Relaxed structures: Fddd Ag2SeO4(011) on Cmc21 Sr2Nb2O7(010)

1 cell of Ag2SeO4(011) on 2 of Sr2Nb2O7(010), with [100] along [001]; the film is strained by −4.1% and −4.5% in the plane and +7.0% along its normal. The learned potential PET-MAD placed the film on the substrate, for up to three pairs of terminations. DFT then relaxed up to 6 Å on each side of the interface, with the rest of the substrate held and the rest of the film rigid, and the same atoms of each slab alone.

The interface (24 Ag, 16 Nb, 104 O, 12 Se and 16 Sr atoms), relaxed in r2SCAN+rVV10:
172
Lattice="0 5.7132 0 -7.9218 0 0 0 0 64.8" pbc="T T F"
O -7.919 1.044 6.715
O -3.958 1.044 6.715
O -7.919 3.892 7.093
O -3.958 3.892 7.093
Sr -5.94 2.408 7.404
Sr -1.979 2.408 7.404
Nb -7.917 5.456 7.987
Nb -3.957 5.456 7.987
O -5.94 5.666 8.369
O -1.979 5.666 8.369
O -7.92 1.749 9.396
O -3.959 1.749 9.396
O -7.92 4.607 9.94
O -3.959 4.607 9.94
Nb -7.91 2.877 10.851
Nb -3.949 2.877 10.851
Sr -5.936 0.021 11.003
Sr -1.975 0.021 11.003
O -5.94 2.993 11.086
O -1.979 2.993 11.086
O -3.961 1.424 12.192
O 0 1.424 12.192
O -3.961 4.28 12.608
O 0 4.28 12.608
O -5.941 0.142 13.703
O -1.98 0.142 13.703
Sr -5.941 2.875 13.777
Sr -1.98 2.875 13.777
Nb -3.961 0.006 13.954
Nb 0 0.006 13.954
O -3.961 1.74 14.872
O 0 1.74 14.872
O -3.961 4.558 15.375
O 0 4.558 15.375
O -5.941 2.883 16.427
O -1.98 2.883 16.427
Nb -3.961 2.689 16.729
Nb 0 2.689 16.729
O -3.961 1.18 17.741
O 0 1.18 17.741
Sr -5.941 5.352 17.897
Sr -1.98 5.352 17.897
O -3.961 3.9 18.143
O 0 3.9 18.143
O -5.941 1.043 19.984
O -1.98 1.043 19.984
Sr -3.961 2.495 20.229
Sr 0 2.495 20.229
O -5.941 4.036 20.385
O -1.98 4.036 20.385
Nb -5.941 5.546 21.397
Nb -1.98 5.546 21.397
O -3.961 0.026 21.699
O 0 0.026 21.699
O -5.941 1.701 22.752
O -1.98 1.701 22.752
O -5.941 4.597 23.254
O -1.98 4.597 23.254
Nb -5.941 2.863 24.172
Nb -1.98 2.863 24.172
Sr -3.961 0.018 24.349
Sr 0 0.018 24.349
O -3.961 2.998 24.423
O 0 2.998 24.423
O -5.941 1.424 25.518
O -1.98 1.424 25.518
O -5.941 4.28 25.934
O -1.98 4.28 25.934
O -0.001 0.245 26.969
O -3.961 0.018 27.114
Sr -3.958 2.88 27.071
Sr -0.001 2.879 27.147
Nb -5.963 0 27.28
Nb -1.958 0.004 27.285
O -5.874 1.75 28.18
O -2.046 1.746 28.175
O -6.227 4.55 28.679
O -1.699 4.553 28.694
O -0.001 2.478 29.799
O -3.961 3.101 29.754
Nb -5.916 2.632 30.058
Nb -2.001 2.647 30.07
Sr -0.013 5.526 30.797
O -5.731 1.104 30.973
O -2.204 1.095 30.96
O -6.114 3.933 31.398
O -1.81 3.875 31.454
Sr -3.937 5.179 31.451
O -0.363 0.44 33.3
Ag -1.291 2.576 33.364
Ag -6.369 3.427 33.474
O -4.699 5.422 33.743
O -3.494 2.028 34.485
O -1.896 4.435 34.688
Se -4.659 0.921 34.845
Se -0.632 5.495 34.8
O -6.119 1.717 34.896
O -7.216 4.667 35.341
O -0.975 0.988 35.867
O -4.43 0.256 36.353
Ag -3.366 3.668 36.357
Ag -7.256 2.606 36.693
Ag -2.553 1.085 37.57
Ag -6.497 5.617 37.557
O -1.263 3.098 37.867
O -5.151 3.6 37.873
O -6.653 1.781 39.099
O -2.66 5 39.088
Se -5.278 2.679 39.249
Se -1.322 4.033 39.235
O -3.935 1.718 39.397
O -7.867 4.929 39.386
O -1.428 3.144 40.643
O -5.394 3.583 40.645
Ag -0.147 1.11 40.878
Ag -4.088 5.571 40.897
Ag -3.345 2.744 41.937
Ag -7.324 4 41.916
O -6.022 0.275 42.171
O -2.064 0.71 42.174
O -7.472 2.144 43.422
O -3.543 4.637 43.433
Se -6.134 1.176 43.569
Se -2.168 5.536 43.582
O -4.757 2.072 43.719
O -0.825 4.575 43.731
O -6.24 0.288 44.976
O -2.284 0.726 44.979
Ag -0.978 2.714 45.231
Ag -4.959 3.967 45.212
Ag -4.214 1.143 46.25
Ag -0.235 5.601 46.271
O -2.912 3.131 46.505
O -6.876 3.567 46.508
O -0.433 1.781 47.766
O -4.362 5 47.755
Se -6.98 2.679 47.916
Se -3.024 4.033 47.902
O -5.637 1.718 48.065
O -1.647 4.929 48.053
O -3.13 3.144 49.31
O -7.096 3.583 49.313
Ag -1.849 1.11 49.545
Ag -5.79 5.571 49.564
Ag -5.047 2.744 50.605
Ag -1.104 4 50.584
O -7.724 0.275 50.839
O -3.766 0.71 50.842
O -1.252 2.144 52.089
O -5.245 4.637 52.1
Se -7.836 1.176 52.236
Se -3.87 5.536 52.25
O -6.459 2.072 52.386
O -2.527 4.575 52.398
O -0.024 0.239 53.604
O -3.947 0.766 53.615
Ag -6.566 3.929 53.944
Ag -2.577 2.768 53.968
Ag -5.889 1.065 54.916
Ag -1.923 5.661 54.945
O -4.522 3.05 55.267
O -0.563 3.674 55.275
O -1.989 1.786 56.518
O -5.955 4.944 56.488
Se -0.677 2.78 56.678
Se -4.648 3.947 56.666
O -7.242 1.817 56.783
O -3.291 4.91 56.787
Ag -4.044 1.082 57.576
Ag -0.072 5.649 57.58
O -4.798 3.038 58.026
O -0.818 3.692 58.036

The strained slab of Fddd Ag2SeO4(011) alone (24 Ag, 48 O and 12 Se atoms), relaxed in r2SCAN+rVV10:
84
Lattice="0 5.7132 0 -7.9218 0 0 0 0 38.4" pbc="T T F"
O -4.319 0.177 6.913
O -0.341 0.805 6.922
Ag -1.087 2.775 7.368
Ag -5.049 3.916 7.36
O -5.808 2.037 8.182
O -1.848 4.664 8.177
Se -4.457 1.069 8.282
Se -0.487 5.619 8.285
O -3.131 2.039 8.466
O -7.097 4.629 8.461
O -4.579 0.158 9.671
O -0.597 0.809 9.68
Ag -7.171 2.809 10.021
Ag -3.215 3.888 9.996
Ag -2.557 1.06 10.974
Ag -6.5 5.633 11.003
O -1.202 3.082 11.326
O -5.123 3.593 11.338
O -2.611 4.984 12.547
O -6.604 1.764 12.557
Se -5.229 2.663 12.707
Se -1.273 4.016 12.694
O -7.818 4.912 12.844
O -3.886 1.702 12.856
O -1.379 3.128 14.101
O -5.345 3.566 14.104
Ag -0.098 1.093 14.336
Ag -4.039 5.554 14.356
Ag -3.296 2.728 15.396
Ag -7.275 3.983 15.375
O -5.973 0.258 15.63
O -2.015 0.694 15.633
O -7.423 2.127 16.88
O -3.494 4.62 16.891
Se -6.085 1.16 17.027
Se -2.119 5.519 17.041
O -4.708 2.055 17.178
O -0.776 4.558 17.189
O -6.191 0.271 18.435
O -2.235 0.709 18.437
Ag -0.929 2.698 18.689
Ag -4.91 3.95 18.67
Ag -4.165 1.127 19.708
Ag -0.186 5.584 19.73
O -2.863 3.115 19.963
O -6.827 3.55 19.966
O -0.384 1.764 21.225
O -4.313 4.984 21.214
Se -6.931 2.663 21.375
Se -2.975 4.016 21.361
O -5.588 1.702 21.523
O -1.598 4.912 21.511
O -3.08 3.128 22.768
O -7.047 3.566 22.771
Ag -1.8 1.093 23.004
Ag -5.741 5.554 23.023
Ag -1.055 3.983 24.042
Ag -4.998 2.728 24.063
O -7.675 0.258 24.297
O -3.717 0.694 24.3
O -1.203 2.127 25.548
O -5.196 4.62 25.558
Se -7.787 1.16 25.694
Se -3.821 5.519 25.708
O -6.41 2.055 25.845
O -2.478 4.558 25.857
O -7.897 0.223 27.062
O -3.898 0.749 27.073
Ag -2.528 2.752 27.427
Ag -6.516 3.913 27.402
Ag -5.84 1.049 28.375
Ag -1.874 5.645 28.404
O -4.473 3.033 28.726
O -0.514 3.657 28.733
O -5.906 4.927 29.947
O -1.94 1.77 29.977
Se -0.628 2.763 30.137
Se -4.598 3.931 30.124
O -7.193 1.8 30.241
O -3.241 4.893 30.246
Ag -3.995 1.065 31.034
Ag -0.023 5.632 31.038
O -4.748 3.022 31.484
O -0.769 3.675 31.494
